Relaxed structures: MgMoO4

In MgMoO4, every O atom was replaced by S or Se. Each began in the structure of MgMoO4, and the atoms and the lattice relaxed within its symmetry.

MgMoS4 (P2/c), relaxed in PBEsol (VASP):
{"group": "P2/c", "cell": {"a": 5.587, "b": 7.197, "c": 5.914, "beta": 90.16}, "sites": [["Mg", "2e", 0, 0.1784, 0.75], ["Mo", "2f", 0.5, 0.3206, 0.25], ["S", "4g", 0.2347, 0.1214, 0.3892], ["S", "4g", 0.2765, 0.4098, 0.9307]]}

MgMoSe4 (P2/c), relaxed in PBEsol (VASP):
{"group": "P2/c", "cell": {"a": 5.687, "b": 7.701, "c": 6.248, "beta": 91.09}, "sites": [["Mg", "2e", 0, 0.1702, 0.75], ["Mo", "2f", 0.5, 0.3298, 0.25], ["Se", "4g", 0.2333, 0.1236, 0.389], ["Se", "4g", 0.263, 0.4157, 0.9281]]}
